Relaxed structures: amorphous Hf67Sc28Al5 oxynitride with 50% N

A learned potential made each cell by melting and quenching, and DFT then relaxed it at 0 K.

A cell of the glass, with its volume free (Al2Hf27N30O30Sc12), relaxed in r2SCAN+rVV10:
101
Lattice="10.7941 0 0 0 10.7941 0 0 0 10.7941" pbc="T T T"
O 0.718 10.701 0.102
Hf 6.358 3.393 0.268
Hf 0.826 7.462 0.273
Hf 4.361 8.421 0.316
Hf 7.507 10.581 0.311
N 9.231 8.648 0.522
Sc 3.851 5.088 0.617
N 9.062 0.918 1.003
Hf 2.007 1.489 1.067
N 10.366 4.058 1.233
N 1.801 6.01 1.3
N 2.501 3.45 1.413
O 7.548 5.99 1.37
N 4.578 6.82 1.549
Hf 10.4 10.033 1.68
O 7.76 3.18 1.821
O 3.642 9.465 1.838
O 6.928 9.399 1.922
N 5.284 3.954 2.045
N 0.941 8.542 2.116
Sc 8.317 7.717 2.224
Hf 9.584 2.49 2.378
O 0.527 1.104 2.671
Hf 5.959 5.814 2.76
Sc 2.884 7.568 2.752
O 5.979 0.923 2.922
O 3.201 1.33 2.858
Hf 0.592 5.153 2.934
Hf 3.547 3.436 3.261
N 9.69 6.502 3.327
Sc 4.476 10.42 3.323
Hf 6.761 2.771 3.536
N 9.389 9.558 3.491
Hf 7.531 10.525 3.572
O 10.05 3.85 3.932
O 7.027 7.346 3.861
N 8.492 1.544 4.013
N 1.595 6.66 4.1
Hf 0.083 8.047 4.085
O 4.248 5.361 4.216
N 7.063 4.655 4.294
N 4.208 8.491 4.308
Sc 1.938 0.917 4.444
N 1.859 3.89 4.381
O 5.031 2.805 4.827
Sc 10.056 0.274 4.905
Hf 8.464 5.986 5.035
N 1.075 9.85 5.057
O 3.689 0.319 5.304
N 6.673 10.052 5.335
Hf 5.886 8.203 5.427
Hf 2.439 5.605 5.634
Hf 10.793 3.566 5.81
Sc 5.584 4.779 5.771
Sc 3.025 9.099 5.838
O 0.753 1.657 5.882
O 9.931 7.46 6.022
O 6.711 6.484 6.309
Hf 4.982 1.449 6.458
N 9.167 4.713 6.574
O 9.489 10.223 6.557
O 7.231 1.765 6.715
N 1.869 7.571 6.858
N 1.139 4.697 7.006
O 3.999 5.569 7.044
O 4.546 8.48 7.047
Hf 0.41 9.098 7.042
Hf 7.634 10.665 7.274
N 6.138 4.033 7.634
Hf 8.069 3.366 7.695
Sc 10.483 6.078 7.739
N 3.59 2.129 7.805
O 9.996 2.248 7.818
N 5.525 0.093 7.896
Hf 1.49 1.773 7.941
O 7.164 8.677 7.947
N 1.545 10.555 8.061
Sc 3.153 7.013 8.372
Al 5.508 9.09 8.447
Sc 4.247 4.025 8.544
Sc 6.439 6.149 8.459
O 10.606 8.194 8.758
N 8.294 6.385 9.141
N 8.517 10.694 9.239
O 5.035 7.512 9.278
Hf 8.764 8.378 9.327
Hf 4.739 1.021 9.567
O 2.885 5.211 9.582
N 8.33 3.349 9.826
Al 1.913 10.045 9.774
Hf 9.703 1.651 9.851
N 1.007 2.316 9.927
N 10.766 5.81 9.929
O 5.65 5.041 10.089
N 2.495 8.31 10.101
O 5.62 9.789 10.201
O 4.47 2.898 10.27
O 3.157 0.343 10.535
O 6.368 1.393 10.734
Hf 1.166 4.312 10.675
Hf 8.938 5.162 10.747

A cell of the glass, with its volume free (Al2Hf27N29O30Sc11), relaxed in r2SCAN+rVV10:
99
Lattice="10.8538 0 0 0 10.8538 0 0 0 10.8538" pbc="T T T"
Hf 2.954 2.686 0.02
Sc 5.677 7.491 0.176
O 1.267 1.373 0.251
N 7.852 7.578 0.312
O 5.108 9.435 0.343
O 1.317 4.02 0.44
Al 2.138 10.717 0.614
O 3.702 0.911 0.795
N 8.156 10.771 0.809
N 10.76 9.698 0.947
Hf 5.948 3.964 1.093
Sc 10.093 0.921 1.202
Hf 9.036 5.981 1.329
N 3.965 3.743 1.495
Hf 8.537 8.981 1.682
Sc 6.983 1.191 1.912
O 7.342 5.141 2.016
O 4.541 7.216 2.108
Sc 0.592 3.643 2.232
O 2.422 9.954 2.157
O 9.984 7.49 2.299
Sc 4.321 9.377 2.264
Hf 3.405 5.492 2.486
N 8.788 2.017 2.616
Sc 4.049 1.948 2.72
O 5.358 0.259 2.817
N 9.816 4.792 2.832
O 2.079 2.435 2.907
O 0.247 0.727 3.007
N 6.092 2.923 2.993
O 1.565 5.166 2.99
Hf 0.623 9.365 2.993
O 7.141 8.471 3.188
Hf 8.103 3.771 3.403
O 9.397 9.697 3.543
N 1.664 7.78 3.829
Sc 0.111 6.346 3.914
Hf 9.406 0.839 4.219
N 4.285 5.179 4.25
Sc 5.214 7.193 4.317
N 4.382 9.172 4.382
Hf 1.54 1.528 4.614
O 7.353 0.698 4.668
N 3.746 1.471 4.848
Hf 5.297 0.075 4.85
Hf 8.13 8.732 4.971
N 1.242 10.315 4.951
Sc 5.43 3.449 5.059
O 7.297 4.225 5.218
N 10.438 2.235 5.268
Hf 2.552 8.698 5.338
N 9.546 7.411 5.394
O 6.73 7.146 5.637
N 0.836 5.611 5.787
O 2.048 3.233 5.945
Hf 2.902 5.342 6.013
O 9.191 10.408 6.056
N 4.039 7.206 6.234
O 6.598 9.648 6.242
Hf 0.099 3.806 6.521
N 5.649 1.646 6.637
Hf 7.437 0.61 6.821
Hf 7.559 5.513 6.828
O 4.258 3.971 6.889
Hf 0.293 10.335 6.865
Hf 3.472 2.024 7.001
Hf 10.591 6.929 6.983
N 1.237 8.544 7.173
O 1.611 0.986 7.291
Hf 5.553 8.163 7.282
N 9.423 5.098 7.363
O 4.177 9.676 7.728
N 2.627 5.847 8.003
N 8.103 2.011 8.147
N 6.527 4.417 8.241
O 7.282 7.144 8.151
N 0.425 3.511 8.542
Hf 6.111 2.448 8.648
Hf 2.728 7.887 8.585
O 6.52 0.064 8.841
Hf 4.672 5.378 8.776
O 9.816 7.788 8.802
N 10.235 10.612 8.807
N 4.016 1.742 9.06
Sc 9.161 3.664 9.11
N 4.75 7.444 9.105
Sc 0.513 1.526 9.205
Hf 1.443 5.135 9.542
Al 8.445 6.979 9.498
Hf 4.394 10.546 9.567
Hf 8.493 0.53 9.677
O 3.335 4.294 9.774
Hf 0.322 8.966 9.948
N 2.356 9.804 9.874
N 1.35 7.128 9.993
O 9.187 5.423 10.249
N 9.637 2.055 10.365
O 5.524 5.481 10.694
O 6.489 2.4 10.853

A cell of the glass, with its volume free (Al2Hf26N29O28Sc11), relaxed in r2SCAN+rVV10:
96
Lattice="10.8825 0 0 0 10.8825 0 0 0 10.8825" pbc="T T T"
O 9.944 10.663 0.124
Sc 8.772 3.999 0.189
Hf 6.148 6.672 0.214
O 4.886 4.868 0.274
O 5.046 8.472 0.398
O 1.05 8.322 0.458
N 7.206 10.755 0.623
Hf 1.065 2.971 0.845
Sc 0.898 10.418 1.044
Sc 0.546 6.24 1.057
N 7.731 7.958 1.077
Sc 3.097 8.349 1.085
Hf 3.773 1.284 1.261
O 8.691 2.341 1.479
O 2.539 6.374 1.54
O 10.792 4.302 1.74
O 0.328 1.383 1.881
N 7.867 5.002 1.898
Hf 6.4 9.353 1.885
N 2.858 10.293 1.934
Hf 3.779 4.919 2.02
Hf 9.027 0.452 2.056
N 2.868 2.929 2.066
O 5.396 6.221 2.199
Hf 8.696 6.716 2.554
O 10.631 7.213 2.577
O 10.642 10.049 2.684
O 4.882 1.242 2.997
Hf 8.937 3.497 3.193
N 7.561 10.451 3.323
N 5.241 8.926 3.549
Hf 6.376 5.306 3.806
Hf 3.472 9.744 3.846
Sc 0.602 1.011 3.851
N 4.265 4.58 4.049
N 9.43 1.535 4.062
N 7.101 3.371 4.055
O 9.571 5.135 4.103
Sc 0.241 8.566 4.122
Hf 6.514 1.41 4.208
Sc 3.41 2.432 4.169
N 7.553 7.092 4.152
N 2.253 8.223 4.371
Hf 6.885 8.941 4.812
O 1.416 2.585 4.954
N 3.113 0.296 5.242
N 0.237 10.427 5.307
N 4.837 2.428 5.7
Hf 9.395 0.405 5.812
N 6.446 0.181 5.86
Sc 9.677 5.77 5.944
N 0.143 7.378 5.979
Hf 4.559 4.394 6.09
O 6.201 5.448 6.092
Hf 2.159 7.286 6.16
N 8.547 9.43 6.166
Al 0.675 2.924 6.519
Hf 4.571 0.713 6.633
O 5.915 8.318 6.646
O 3.108 5.611 6.752
Hf 1.69 10.454 6.832
O 10.575 4.33 6.997
O 10.497 1.584 7.109
Sc 9.824 8.424 7.316
N 8.654 6.611 7.526
N 2.733 8.736 7.528
Hf 7.052 9.921 7.603
O 1.816 3.3 7.807
Hf 6.611 6.723 7.753
O 2.814 0.908 7.887
O 4.466 3.798 8.292
N 0.314 9.999 8.351
N 5.343 10.743 8.539
O 1.395 6.436 8.745
Sc 3.222 5.504 8.842
N 8.271 0.102 8.855
Hf 0.404 4.475 9.004
Hf 4.535 8.803 8.982
Sc 10.159 0.832 9.123
N 4.831 6.713 9.095
N 6.976 8.403 9.128
Hf 3.008 2.375 9.252
Al 8.928 6.432 9.342
Hf 1.238 8.428 9.273
O 9.82 8.04 9.495
N 7.283 5.5 9.727
Hf 5.854 3.918 9.754
O 7.465 2.745 9.853
Hf 6.566 0.934 9.95
O 10.543 2.766 10.012
O 2.94 9.199 10.114
N 2.108 4.12 10.236
N 10.104 5.489 10.341
Hf 8.418 9.283 10.36
N 4.803 2.076 10.484
O 2.107 1.264 10.759

A cell of the glass, with its volume free (Al2Hf27N29O30Sc11), relaxed in r2SCAN+rVV10:
99
Lattice="10.8055 0 0 0 10.8055 0 0 0 10.8055" pbc="T T T"
N 4.676 4.685 0.093
O 5.574 10.337 0.313
O 6.719 2.201 0.541
O 8.365 10.518 0.577
Sc 2.872 3.345 0.794
N 5.536 7.453 0.824
Hf 1.215 8.212 0.76
N 2.808 9.752 0.765
N 9.336 3.849 0.997
N 7.344 5.597 1.318
O 9.062 7.919 1.542
N 1.855 1.686 1.652
Hf 9.829 5.847 1.66
Hf 10.698 2.438 1.875
Hf 7.413 3.676 1.871
Sc 6.298 0.388 2.012
Hf 4.821 5.654 2.042
O 0.862 6.698 2.115
Sc 7.169 7.519 2.328
N 0.642 9.522 2.313
Hf 9.305 9.79 2.402
O 3.219 4.302 2.539
O 4.385 0.996 2.579
Hf 2.626 10.751 2.601
N 9.329 1.127 2.674
O 3.329 6.877 2.725
O 5.619 3.875 2.902
N 0.251 4.286 2.932
N 7.228 9.544 3.017
Hf 1.832 5.53 3.47
O 9.012 6.311 3.606
Sc 4.123 2.672 3.784
N 8.088 3.676 3.807
N 5.865 6.458 3.751
O 3.47 9.323 3.941
O 6.423 1.164 4.151
Hf 8.412 1.721 4.349
Sc 0.991 9.032 4.323
O 1.573 0.2 4.426
Hf 4.249 7.424 4.467
Sc 9.857 4.36 4.608
O 9.843 9.226 4.584
O 2.322 3.251 4.862
Hf 6.471 4.647 4.86
O 0.647 6.798 4.904
Sc 6.679 9.84 4.937
N 3.101 5.976 5.294
Hf 9.356 7.274 5.322
N 10.172 2.425 5.396
N 4.963 3.472 5.484
Sc 1.267 1.679 5.683
Al 3.555 9.865 5.718
O 5.074 8.784 5.891
N 7.727 8.344 6.02
N 3.928 0.797 6.097
N 7.891 0.489 6.179
Sc 6.011 1.77 6.31
O 9.333 5.503 6.256
N 2.199 8.712 6.276
Hf 3.273 4.21 6.406
Al 1.769 6.882 6.369
N 7.559 3.218 6.458
O 6.477 5.83 6.58
Hf 9.023 9.726 6.877
Hf 9.196 1.977 7.143
N 10.657 0.266 7.419
Sc 6.275 7.757 7.426
N 10.41 8.001 7.357
O 1.993 2.681 7.468
Hf 7.981 4.833 7.606
N 1.974 5.595 7.729
Hf 1.136 9.526 7.89
Hf 3.555 1.314 8.026
O 4.244 3.919 8.293
N 9.681 3.699 8.391
N 5.621 1.38 8.458
Sc 0.903 4.03 8.585
O 5.539 9.207 8.778
N 8.359 9.421 8.814
N 2.673 10.538 8.82
O 7.824 6.647 8.893
O 4.984 6.743 8.916
O 8.294 1.277 9.039
Hf 9.609 7.721 9.211
O 7.118 4.109 9.439
Hf 3.316 5.657 9.37
Hf 6.687 10.671 9.488
Hf 5.416 2.981 9.776
N 0.304 9.263 9.943
Hf 9.671 10.741 9.926
Hf 8.967 2.895 10.084
O 3.473 1.987 10.195
O 1.884 4.402 10.277
Hf 6.395 6.042 10.327
O 2.765 7.342 10.393
N 10.7 1.656 10.524
Hf 4.381 8.72 10.473
Hf 1.901 0.548 10.577
O 10.504 6.554 10.598

A cell of the glass, with its volume free (Al2Hf26N29O28Sc11), relaxed in r2SCAN+rVV10:
96
Lattice="10.7571 0 0 0 10.7571 0 0 0 10.7571" pbc="T T T"
Hf 10.037 0.356 0.054
Hf 1.777 8.536 0.085
Sc 7.708 8.984 0.123
O 0.252 4.342 0.167
Hf 4.744 7.682 0.167
O 2.799 3.283 0.419
Hf 2.283 5.353 0.353
O 8.373 4.987 0.491
Sc 4.52 1.737 0.641
N 8.46 1.804 0.785
O 0.465 1.905 0.919
N 6.646 7.478 1.237
Hf 9.583 3.429 1.413
N 9.103 9.873 1.415
N 3.241 7.566 1.574
O 6.377 10.007 1.598
O 1.077 9.216 1.792
O 3.133 1.141 1.949
N 5.633 5.048 1.984
Hf 7.772 6.076 2.23
N 5.832 1.947 2.308
Hf 1.85 2.847 2.309
Hf 7.537 0.702 2.371
N 2.342 4.983 2.41
O 8.146 4.051 2.927
Hf 4.082 6.045 2.904
Hf 10.007 8.792 2.89
N 9.639 6.725 2.958
N 0.051 3.569 3.096
Sc 6.348 8.708 3.172
Hf 2.429 8.83 3.293
Sc 6.195 3.724 3.549
Hf 4.362 1.185 3.598
O 8.796 1.391 3.824
Sc 0.676 5.627 3.784
O 6.966 6.813 4.009
O 0.476 10.023 4.049
O 2.75 2.507 4.104
N 4.462 7.974 4.207
N 8.498 9.12 4.293
O 3.188 10.42 4.255
N 1.512 7.475 4.404
N 6.066 10.596 4.46
Hf 9.415 3.278 4.629
N 4.719 5.086 4.594
O 5.128 2.514 4.912
Hf 9.934 0.235 5.139
Sc 8.727 6.917 5.138
O 9.918 5.188 5.39
O 7.5 3.424 5.497
Hf 3.52 3.812 5.512
Hf 5.46 6.683 5.643
O 1.857 5.003 5.713
Hf 4.505 9.752 5.657
Al 7.447 9.471 5.813
Sc 6.586 1.517 5.993
N 10.258 2.105 6.038
O 8.163 0.217 6.346
Hf 2.149 7.512 6.389
N 7.261 6.068 6.47
N 5.978 8.604 6.749
O 8.627 8.347 6.828
N 4.933 0.588 7.022
O 10.685 10.31 7.042
Sc 0.409 5.022 7.11
O 3.826 6.534 7.099
N 2.847 9.374 7.066
N 4.328 3.834 7.395
Hf 7.686 4.283 7.44
N 0.506 7.069 7.501
Sc 9.288 1.25 7.77
N 7.324 2.29 7.999
Hf 7.269 7.371 8.115
Hf 1.625 10.707 8.156
O 9.51 4.598 8.281
Hf 10.115 8.608 8.257
Hf 4.659 2.104 8.381
Al 3.62 5.224 8.353
Hf 4.862 9.736 8.571
O 1.924 4.637 8.8
O 2.746 1.525 8.872
O 0.102 1.517 9.006
O 6.897 5.48 8.951
N 8.544 10.674 9.404
N 8.846 7.603 9.512
O 6.14 8.422 9.482
N 0.617 9.71 9.619
N 5.381 0.485 9.835
Sc 1.339 2.822 9.819
Hf 7.18 1.453 9.882
N 3.516 8.993 9.897
Sc 9.813 5.806 9.96
N 5.585 3.025 10.131
N 4.177 5.815 10.086
O 0.916 6.774 10.55
Hf 6.015 4.821 10.689

A cell of the glass, with its volume free (Al2Hf27N29O30Sc11), relaxed in r2SCAN+rVV10:
99
Lattice="10.8615 0 0 0 10.8615 0 0 0 10.8615" pbc="T T T"
Hf 3.918 7.122 0.15
O 10.454 9.247 0.104
O 2.044 1.543 0.285
O 7.124 2.797 0.321
Al 6.825 7.078 0.327
O 9.833 0.917 0.511
O 7.334 0.115 0.707
O 8.152 8.19 0.688
Hf 6.002 4.432 0.827
O 10.29 5.999 0.849
Sc 5.487 0.839 0.902
Sc 2.802 3.631 0.94
O 5.454 7.467 1.601
O 1.721 9.618 1.56
O 4.127 2.152 1.706
N 7.406 5.714 1.735
O 4.373 10.318 1.804
Hf 8.299 1.635 1.888
Hf 10.625 10.342 1.877
Hf 9.061 6.845 2.127
Sc 2.703 0.64 2.153
O 2.982 7.255 2.241
N 1.744 4.308 2.596
N 4.884 4.577 2.617
N 6.559 1.652 2.888
O 10.471 8.443 2.855
O 0.857 0.772 2.964
O 9.734 2.74 2.987
Hf 4.568 8.721 3.032
N 9.013 0.049 3.188
Sc 1.588 8.113 3.388
Hf 6.336 5.96 3.485
Hf 3.198 5.381 3.606
Hf 4.901 2.638 3.72
Hf 0.143 4.052 3.728
O 9.836 5.645 3.67
N 7.789 7.426 4
O 3.513 1.206 4.261
O 2.994 9.165 4.335
N 5.682 9.792 4.341
Sc 7.178 0.411 4.52
Hf 10.302 1.092 4.531
N 4.769 6.898 4.589
Sc 9.353 8.865 4.625
O 1.787 6.555 4.839
N 3.556 3.938 4.976
N 7.079 4.848 4.999
Al 8.713 5.926 5.119
O 0.647 2.718 5.328
O 0.05 10.239 5.357
Hf 6.463 8.26 5.577
N 8.705 1.465 5.744
N 5.794 2.364 5.686
Hf 4.285 10.561 5.775
N 9.703 7.313 5.94
N 7.977 9.55 5.908
Sc 2.657 2.36 5.958
O 9.495 4.474 6.088
Sc 5.109 4.561 6.134
Hf 7.66 3.221 6.185
Hf 3.438 7.374 6.267
Hf 0.511 6.658 6.787
N 2.672 0.402 6.902
N 4.725 8.74 6.919
N 5.846 0.139 7.142
N 1.708 8.225 7.148
O 7.13 7.045 7.201
Hf 0.965 10.082 7.219
Hf 8.066 0.105 7.424
Hf 10.715 3.457 7.419
N 4.104 5.884 7.506
N 1.212 4.875 7.611
Sc 8.827 8.102 7.694
N 6.479 4.119 7.793
N 3.62 2.855 7.941
Hf 5.582 1.975 7.955
O 9.838 9.999 8.069
O 0.759 1.902 8.346
N 7.7 1.938 8.291
Hf 5.965 6.11 8.542
O 10.304 6.953 8.583
Hf 2.979 4.582 8.758
Hf 5.287 9.531 8.813
N 7.41 9.509 8.907
Sc 2.731 1.131 8.97
O 1.44 10.41 9.187
N 9.882 3.878 9.291
Hf 7.877 3.662 9.412
O 4.819 0.71 9.634
N 5.598 7.662 9.862
Hf 0.182 5.586 9.976
N 7.096 5.445 10.143
O 3.546 9.043 10.188
Sc 0.308 2.314 10.281
N 1.546 4.035 10.283
O 1.891 6.934 10.273
Hf 1.548 8.945 10.457
Hf 8.562 9.884 10.482
N 4.233 5.03 10.576
